Relaxed surfaces of CH2ClF (P21)

Miller indices refer to the conventional cell with roughly a = 5.0 Å, b = 4.1 Å, c = 6.8 Å, beta = 108.2°. A slab's termination, or an adsorbate's site, needn't be the most stable one. Unless it was free, the lattice is the bulk crystal's, which may come from another functional.

A (10-1) slab (6 C, 6 Cl, 6 F and 12 H atoms), relaxed in r2SCAN+rVV10:
30
Lattice="4.0242 0 0 0 6.8823 0 0 0 25.4344" pbc="T T F"
H 2.195 3.88 6.798
F 2.807 1.991 7.103
Cl 0.532 6.181 7.212
H 0.988 2.725 7.53
C 2.023 3.048 7.476
H 2.988 6.874 8.819
C 0.021 6.633 8.858
Cl 2.507 3.59 9.105
F 0.72 0.864 9.255
H 0.263 5.808 9.523
H 2.134 1.811 11.281
F 2.684 6.775 11.526
Cl 0.513 4.126 11.86
H 0.913 0.692 12.041
C 1.958 0.977 11.954
H 2.925 4.888 13.393
C 3.97 4.604 13.48
Cl 2.525 1.455 13.575
F 0.672 5.687 13.909
H 0.122 3.769 14.153
H 2.275 6.655 15.912
F 2.732 4.717 16.179
Cl 0.495 1.991 16.329
H 0.975 5.589 16.615
C 2.033 5.83 16.576
H 3 2.856 17.905
C 0.011 2.533 17.958
Cl 2.544 6.281 18.223
F 0.795 3.59 18.332
H 0.183 1.701 18.636

A (10-1) slab (6 C, 6 Cl, 6 F and 12 H atoms), relaxed in r2SCAN+rVV10:
30
Lattice="4.0242 0 0 0 6.8823 0 0 0 29.9619" pbc="T T F"
H 2.368 5.823 7.925
F 3.963 4.814 8.608
C 3.011 5.777 8.799
Cl 3.807 0.486 8.965
H 2.475 5.579 9.722
H 1.723 1.732 11.282
F 2.167 6.711 11.745
Cl 4.019 4.111 11.753
H 0.4 0.736 12.044
C 1.46 0.97 12.012
C 3.551 4.545 13.42
H 2.488 4.768 13.413
Cl 1.939 1.573 13.62
F 0.217 5.667 13.808
H 3.826 3.718 14.069
H 1.814 6.699 15.893
F 2.229 4.75 16.154
Cl 3.951 1.962 16.342
H 0.476 5.649 16.549
C 1.539 5.871 16.542
C 3.472 2.564 17.95
H 2.413 2.799 17.918
F 0.154 3.706 18.217
Cl 2.007 6.305 18.209
H 3.735 1.802 18.68
H 0.463 4.837 20.24
Cl 1.794 3.048 20.997
C 0.999 4.64 21.163
F 1.951 5.603 21.353
H 0.356 4.594 22.036

A (101) slab (8 C, 8 Cl, 8 F and 16 H atoms), relaxed in r2SCAN+rVV10:
40
Lattice="4.0242 0 0 0 9.475 0 0 0 25.6475" pbc="T T F"
H 2.08 4.091 6.803
F 0.568 2.019 7.06
Cl 2.657 6.185 7.706
C 1.972 4.547 7.783
H 2.961 1.241 7.942
Cl 0.604 9.06 7.922
C 0.016 1.26 8.062
H 0.942 4.628 8.116
F 2.678 3.801 8.696
H 0.338 1.651 9.023
H 2.212 7.835 10.035
F 0.724 5.666 10.395
Cl 2.572 0.465 11.028
C 2.006 8.249 11.019
H 2.983 4.976 11.065
Cl 0.551 3.265 11.328
C 0.011 4.963 11.335
H 0.954 8.252 11.285
F 2.706 7.539 11.963
H 0.22 5.375 12.318
H 2.232 2.074 13.329
F 0.694 9.384 13.685
C 2.023 2.485 14.313
Cl 2.563 4.183 14.32
H 2.966 8.671 14.362
H 0.971 2.472 14.582
Cl 0.56 6.984 14.62
C 4.018 8.675 14.629
F 2.736 1.783 15.253
H 0.2 9.088 15.612
H 2.35 5.797 16.624
F 0.666 3.647 16.952
H 2.954 2.82 17.532
C 2.028 6.189 17.586
H 0.949 6.207 17.705
Cl 2.616 7.863 17.726
Cl 0.645 1.263 17.942
C 3.984 2.902 17.865
F 2.58 5.43 18.587
H 0.067 3.357 18.845

A (20-1) slab (10 C, 10 Cl, 10 F and 20 H atoms), relaxed in r2SCAN+rVV10:
50
Lattice="4.0242 0 0 0 12.5627 0 0 0 26.0568" pbc="T T F"
Cl 0.519 1.051 6.697
H 2.117 11.176 7.101
F 2.78 9.53 8.043
C 1.982 10.639 8.037
C 4.008 1.962 8.132
H 2.93 2.078 8.063
F 0.571 3.201 8.126
H 0.956 10.344 8.236
H 0.306 1.418 9.016
Cl 0.542 7.026 9.158
Cl 2.494 11.735 9.349
H 2.252 4.719 9.584
H 2.989 8.253 10.394
C 2.018 4.213 10.517
C 0.023 8.044 10.522
F 0.718 9.23 10.494
F 2.699 3.022 10.567
H 0.959 4.023 10.663
H 0.259 7.52 11.444
Cl 0.529 0.637 11.756
Cl 2.571 5.258 11.849
H 2.217 10.846 12.03
H 2.967 1.906 12.943
F 2.723 9.155 12.991
C 2.007 10.326 12.96
C 4.019 1.683 13.097
F 0.71 2.854 13.065
H 0.955 10.103 13.114
H 0.205 1.163 14.027
Cl 0.559 6.751 14.207
Cl 2.541 11.372 14.301
H 2.271 4.489 14.613
H 2.971 7.985 15.394
C 2.035 3.965 15.535
C 0.006 7.796 15.54
F 0.687 8.986 15.489
F 2.73 2.779 15.563
H 0.977 3.756 15.663
H 0.24 7.29 16.472
Cl 0.482 0.274 16.707
Cl 2.554 4.982 16.899
H 2.318 10.591 17.041
H 2.969 1.664 17.821
F 2.584 8.808 17.931
C 1.996 10.047 17.925
C 3.994 1.37 18.02
F 0.768 2.479 18.014
H 0.918 9.931 17.994
H 0.105 0.833 18.956
Cl 2.531 10.958 19.36

A (100) slab (6 C, 6 Cl, 6 F and 12 H atoms), relaxed in r2SCAN+rVV10:
30
Lattice="4.0242 0 0 0 6.6247 0 0 0 26.0247" pbc="T T F"
Cl 0.533 0.356 6.687
F 0.645 2.893 7.158
H 2.967 1.882 7.499
C 0.015 1.771 7.634
H 2.24 4.937 7.922
H 0.309 1.611 8.668
C 2.011 4.805 8.976
H 0.954 4.671 9.184
F 2.705 3.724 9.458
Cl 2.551 6.273 9.832
Cl 0.533 1.941 11.477
F 0.693 4.492 11.835
H 2.958 3.554 12.087
C 4.011 3.417 12.314
H 2.21 6.53 12.652
H 0.198 3.296 13.373
C 1.999 6.409 13.711
H 0.946 6.272 13.938
F 2.705 5.334 14.19
Cl 2.545 1.26 14.548
Cl 0.539 3.553 16.193
F 0.693 6.102 16.567
H 2.966 5.155 16.841
C 4.023 5.021 17.048
H 2.321 1.59 17.357
H 0.228 4.889 18.102
C 2.027 1.43 18.391
H 0.955 1.319 18.525
F 2.658 0.308 18.866
Cl 2.545 2.845 19.338

A (001) slab (6 C, 6 Cl, 6 F and 12 H atoms), relaxed in r2SCAN+rVV10:
30
Lattice="4.0242 0 0 0 4.9683 0 0 0 30.7103" pbc="T T F"
Cl 2.665 3.46 6.695
H 2.039 1.293 7.371
C 1.979 2.275 7.833
H 0.967 2.588 8.069
F 2.726 2.271 8.986
F 0.747 4.838 9.104
H 2.991 4.719 10.031
C 0.011 4.906 10.262
H 0.194 0.895 10.742
Cl 0.559 3.625 11.374
Cl 2.563 1.35 13.042
H 2.215 4.084 13.696
C 2.008 0.076 14.159
H 0.956 0.251 14.363
F 2.715 0.17 15.332
F 0.703 2.664 15.378
H 2.968 2.583 16.347
C 4.02 2.758 16.551
H 0.203 3.719 17.014
Cl 0.551 1.484 17.669
Cl 2.571 4.178 19.336
H 2.206 1.939 19.968
C 2.023 2.896 20.449
H 0.979 3.083 20.679
F 2.759 2.964 21.606
F 0.713 0.563 21.724
H 2.979 0.246 22.641
C 3.991 0.559 22.878
H 0.027 1.541 23.339
Cl 0.653 4.342 24.016

A (10-3) slab (10 C, 10 Cl, 10 F and 20 H atoms), relaxed in r2SCAN+rVV10:
50
Lattice="4.0242 0 0 0 14.2276 0 0 0 25.5521" pbc="T T F"
F 2.897 4.227 6.729
H 1.049 4.576 7.43
Cl 1.012 9.656 7.493
C 2.088 4.735 7.705
H 2.342 5.778 7.88
H 3.536 11.27 8.324
C 0.101 10.482 8.782
F 2.849 13.527 8.863
Cl 2.384 3.859 9.233
H 3.526 9.738 9.296
Cl 0.416 7.01 9.682
F 0.982 11.044 9.675
H 1.045 13.695 9.731
H 2.196 0.868 9.934
C 2.072 14.017 9.878
H 0.165 5.176 11.143
C 3.916 6.227 11.196
H 2.85 6.401 11.303
F 2.608 9.019 11.334
Cl 2.632 13.335 11.429
Cl 0.33 2.337 11.659
H 0.795 9.351 12.131
H 1.989 10.726 12.194
F 0.549 6.811 12.251
C 1.829 9.655 12.265
C 3.841 1.811 13.287
F 2.561 4.655 13.301
H 4.001 0.74 13.358
H 2.807 2.115 13.421
Cl 2.342 9.129 13.893
Cl 0.62 12.359 14.123
F 0.596 2.447 14.218
H 0.838 5.065 14.249
C 1.904 5.239 14.356
H 2.177 6.29 14.409
H 0.184 10.598 15.618
C 0.06 11.677 15.674
H 3.057 11.998 15.821
F 2.994 0.422 15.877
Cl 2.428 4.456 15.87
H 1.514 1.729 16.256
Cl 0.372 7.607 16.319
F 0.837 12.166 16.69
C 2.113 0.984 16.77
H 1.524 0.196 17.228
H 0.33 5.688 17.672
C 0.075 6.731 17.847
Cl 3.024 1.81 18.059
H 3.061 6.89 18.122
F 0.885 7.239 18.823

A (10-2) slab (8 C, 8 Cl, 8 F and 16 H atoms), relaxed in r2SCAN+rVV10:
40
Lattice="4.0242 0 0 0 10.0106 0 0 0 27.5187" pbc="T T F"
F 2.925 4.233 6.699
H 1.098 4.718 7.375
H 2.369 6.021 7.429
C 2.142 4.965 7.547
Cl 0.498 7.722 8.847
Cl 2.532 4.533 9.233
F 2.723 0.163 9.908
H 2.092 1.987 10.463
C 3.985 7.391 10.516
H 0.906 0.612 10.634
H 2.934 7.653 10.579
C 1.938 0.94 10.714
H 0.172 6.348 10.735
F 0.673 8.183 11.381
Cl 0.507 3.847 11.994
Cl 2.445 0.718 12.412
F 2.697 6.335 12.997
H 2.188 8.175 13.626
C 3.993 3.537 13.666
H 2.942 3.803 13.727
H 0.93 6.866 13.791
H 0.176 2.495 13.892
C 1.981 7.133 13.853
F 0.685 4.335 14.522
Cl 0.433 9.952 15.107
Cl 2.519 6.823 15.525
F 2.685 2.486 16.138
H 2.184 4.321 16.784
C 3.95 9.729 16.805
H 2.918 0.047 16.885
H 0.921 3.017 16.94
C 1.973 3.279 17.003
H 0.08 8.683 17.055
F 0.711 0.496 17.611
Cl 0.52 6.136 18.285
Cl 2.51 2.947 18.671
C 0.13 5.705 19.972
H 0.357 4.648 20.09
H 3.11 5.951 20.144
F 0.913 6.437 20.819

A (012) slab (10 C, 10 Cl, 10 F and 20 H atoms), relaxed in r2SCAN+rVV10 with the first 18 atoms held:
50
Lattice="4.9683 0 0 -2.1341 10.2034 0 0 0 25.8471" pbc="T T F"
H -1.246 9.129 10.926
F 0.174 6.124 11.147
Cl 1.346 1.66 11.717
Cl 1.488 9.266 11.657
H 0.245 3.739 11.773
H 4.08 2.335 12.028
H 2.589 6.545 12.101
C 0.073 2.784 12.262
F 2.661 4.561 12.414
C 2.761 5.838 12.907
H 3.722 5.954 13.4
F 0.174 2.95 13.621
Cl 1.488 6.091 14.13
H 0.245 0.564 14.247
Cl -0.788 8.689 14.19
H 1.946 9.364 14.502
H 2.589 3.37 14.574
C 2.908 9.813 14.735
Cl 1.276 7.95 6.748
H 0.427 10.144 6.694
H -0.876 8.892 6.913
C 0.119 9.229 7.193
F -0.089 0.842 7.359
H 0.461 2.77 7.531
C 0.182 1.93 8.159
F 0.156 9.429 8.546
H 0.948 1.66 8.882
Cl 3.69 2.372 9.064
Cl 1.396 4.915 9.221
H 0.326 7.005 9.354
H -0.842 5.611 9.497
H 2.601 9.795 9.659
C 0.116 6.033 9.79
F 2.646 7.801 9.869
C 2.756 9.052 10.436
F 2.653 1.375 14.793
C 2.777 2.632 15.349
H 3.76 2.72 15.803
F -1.958 9.981 16.085
Cl -0.752 5.485 16.48
Cl 1.561 2.843 16.62
H 2.017 6.126 17.047
H 3.197 7.516 17.096
F 0.674 8.451 17.144
H 2.481 0.226 17.19
C 2.998 6.479 17.356
C 0.63 9.622 17.859
H 1.591 9.773 18.344
F 3.153 6.3 18.688
Cl -0.611 9.5 19.122

A (111) slab (10 C, 10 Cl, 10 F and 20 H atoms), relaxed in r2SCAN+rVV10 with the first 19 atoms held:
50
Lattice="6.3936 0 0 0.8745 7.7017 0 0 0 26.8326" pbc="T T F"
H 5.983 1.226 10.783
C 5.186 0.649 11.245
Cl 6.702 6.725 11.596
H 2.677 2.892 11.863
F 1.626 1.281 12.447
F 4.821 1.251 12.423
C 2.148 2.518 12.734
Cl 0.812 3.646 13.081
H 2.648 6.417 13.165
H 4.324 7.112 13.33
H 2.762 2.446 13.628
C 3.528 6.536 13.791
Cl 4.17 4.91 14.142
H 0.144 1.077 14.409
F 3.162 7.137 14.97
F 6.362 7.168 14.994
C 6.008 0.703 15.281
Cl 4.672 1.831 15.628
H 6.509 4.602 15.711
H 1.592 6.411 7.233
F 6.7 4.879 7.432
C 0.803 6.07 7.897
Cl 5.899 7.285 7.893
H 0.478 2.304 8.029
H 2.163 2.977 8.186
C 1.353 2.431 8.661
H 1.135 5.944 8.925
Cl 1.963 0.812 9.078
F 4.295 3.142 9.693
F 0.987 3.084 9.804
H 5.5 4.748 9.771
C 4.72 4.272 10.354
Cl 3.365 5.417 10.489
H 4.306 0.532 10.618
H 5.035 4.006 11.361
H 1.718 5.369 16.122
H 0.23 0.636 16.174
C 0.936 4.676 16.423
Cl 1.687 3.06 16.551
H 5 7.019 17.239
F 3.85 5.38 17.395
F 6.842 5.045 17.639
C 4.33 6.538 17.947
H 4.263 3.063 18.109
Cl 2.974 7.656 18.244
H 4.797 6.312 18.901
C 4.405 2.785 19.149
Cl 5.547 1.409 19.186
H 3.489 2.46 19.636
F 4.935 3.839 19.83

A (11-1) slab (8 C, 8 Cl, 8 F and 16 H atoms), relaxed in r2SCAN+rVV10 with the first 17 atoms held:
40
Lattice="6.3936 0 0 2.2024 6.5203 0 0 0 25.4182" pbc="T T F"
H 5.983 2.308 10.405
C 2.148 4.639 10.614
H 4.306 1.745 10.845
C 5.186 2.308 11.144
H 2.762 5.292 11.228
F 1.626 3.642 11.401
F 4.821 3.604 11.409
Cl 5.828 1.567 12.633
H 6.538 5.047 12.786
Cl 4.672 6.47 12.957
H 3.45 3.163 13.413
C 6.008 5.494 13.622
H 1.774 2.6 13.853
C 2.653 3.164 14.151
H 6.623 6.147 14.235
F 2.288 4.46 14.417
F 5.487 4.497 14.409
Cl 3.475 4.655 6.942
H 5.707 4.011 7.339
H 2.037 1.266 7.362
C 4.78 3.894 7.892
H 0.363 0.887 7.969
F 4.507 2.561 8.042
C 1.312 1.382 8.163
F 1.083 2.721 8.361
H 4.811 4.371 8.869
Cl 1.995 0.684 9.643
H 2.678 4.184 9.782
Cl 7.216 5.613 9.917
Cl 3.304 2.408 15.618
Cl 6.37 0.895 15.851
H 4.174 6.164 15.965
H 7.234 3.998 16.49
C 3.438 6.459 16.707
H 5.534 3.577 16.969
C 6.454 4.087 17.241
F 2.874 5.356 17.256
F 6.179 5.417 17.434
H 1.635 0.58 17.488
Cl 7.063 3.36 18.738

A (011) slab (8 C, 8 Cl, 8 F and 16 H atoms), relaxed in r2SCAN+rVV10 with the first 18 atoms held:
40
Lattice="4.9683 0 0 -2.1341 7.4516 0 0 0 26.3275" pbc="T T F"
H 0.245 1.289 10.779
F 2.661 2.277 11.111
C 2.761 3.645 11.152
Cl -0.788 6.761 11.416
H 4.08 0.049 11.486
C 0.073 0.55 11.557
H 3.722 3.919 11.578
Cl 1.488 4.29 12.221
F 0.174 1.158 12.784
H 2.589 1.871 13.544
H 3.079 6.567 14.166
F 2.661 0.104 14.498
C 2.761 1.472 14.539
Cl -0.788 4.588 14.803
H 1.946 5.327 14.873
C 2.908 5.829 14.944
H 3.722 1.745 14.965
Cl 1.488 2.117 15.608
H -1.381 6.49 7.237
H 0.53 3.6 7.259
F 2.91 4.615 7.496
H -0.656 2.327 7.8
Cl 1.589 1.647 8.028
C 0.273 2.852 8.005
C 3.182 5.856 8.02
Cl 1.673 6.593 8.603
H -1.124 5.75 8.876
F 0.187 3.454 9.226
H 2.592 4.036 10.152
F 3.012 6.437 16.156
H 0.584 7.168 17.081
H 3.032 4.298 17.758
F 0.491 5.282 17.76
Cl 4.189 2.265 18.025
C 0.672 6.62 18.015
H 2.002 2.999 18.515
C 2.967 3.499 18.493
H 1.632 6.761 18.503
Cl -0.595 7.208 19.106
F 3.266 3.982 19.72

A (110) slab (8 C, 8 Cl, 8 F and 16 H atoms), relaxed in r2SCAN+rVV10 with the first 18 atoms held:
40
Lattice="6.3936 0 0 -1.6583 6.4138 0 0 0 24.839" pbc="T T F"
H -0.411 1.909 9.828
H 2.677 3.867 10.157
C 5.186 1.563 10.48
Cl 0.812 5.043 10.976
C 2.148 3.87 11.105
F 1.626 2.62 11.333
F 4.821 2.583 11.323
Cl 5.828 0.21 11.448
H 2.762 4.159 11.954
H 3.45 1.254 12.885
H 1.774 0.55 13.01
H 0.144 3.212 13.215
C 2.653 0.908 13.538
Cl 4.672 4.388 14.033
C -0.385 3.215 14.163
F 2.288 1.928 14.381
Cl 1.637 5.969 14.506
H 0.229 3.504 15.011
H 2.184 2.566 6.758
H 0.505 1.865 6.893
C 1.389 2.225 7.416
H -0.765 4.803 7.775
Cl 3.429 5.647 7.797
F 4.371 3.251 8.003
F 1.027 3.258 8.236
C 4.727 4.541 8.316
Cl 2.02 0.888 8.395
H 4.839 4.636 9.394
H 4.305 1.207 9.952
F 5.488 1.964 14.373
H 0.718 0.598 16.062
H 4.147 2.627 16.437
H 3.833 6.237 16.374
C 0.031 0.187 16.798
Cl 2.182 3.737 17.107
F 2.936 1.27 17.283
C 3.478 2.52 17.286
Cl -0.81 5.217 17.563
F -0.244 1.143 17.731
H 3.966 2.703 18.238

A (010) slab (6 C, 6 Cl, 6 F and 12 H atoms), relaxed in r2SCAN+rVV10 with the first 12 atoms held:
30
Lattice="4.9683 0 0 -2.1341 6.2716 0 0 0 25.3581" pbc="T T F"
F 2.661 3.155 10.54
H 0.245 2.144 10.794
C 0.073 1.942 11.847
H 4.08 1.482 12.058
Cl 1.346 0.822 12.399
F 0.174 3.117 12.552
H 2.589 4.127 12.806
C 2.761 4.329 13.859
H -1.246 4.789 14.07
Cl 1.488 5.449 14.411
F 2.661 3.155 14.564
H 0.245 2.144 14.818
H 4.356 1.634 7.023
C -0.198 1.826 8.009
F 0.156 3.143 8.1
Cl 1.252 0.808 8.202
H 4.083 1.576 8.815
H 3.23 4.412 9.08
C 2.952 4.43 10.129
Cl 1.503 5.45 10.301
H -1.246 4.847 10.775
C 0.167 1.964 15.89
H 4.184 1.54 16.202
Cl 1.44 0.792 16.319
F 0.376 3.141 16.544
H 2.845 4.208 16.945
C 2.851 4.354 18.022
H -1.16 4.705 18.399
Cl 1.633 5.612 18.388
F 2.516 3.189 18.634
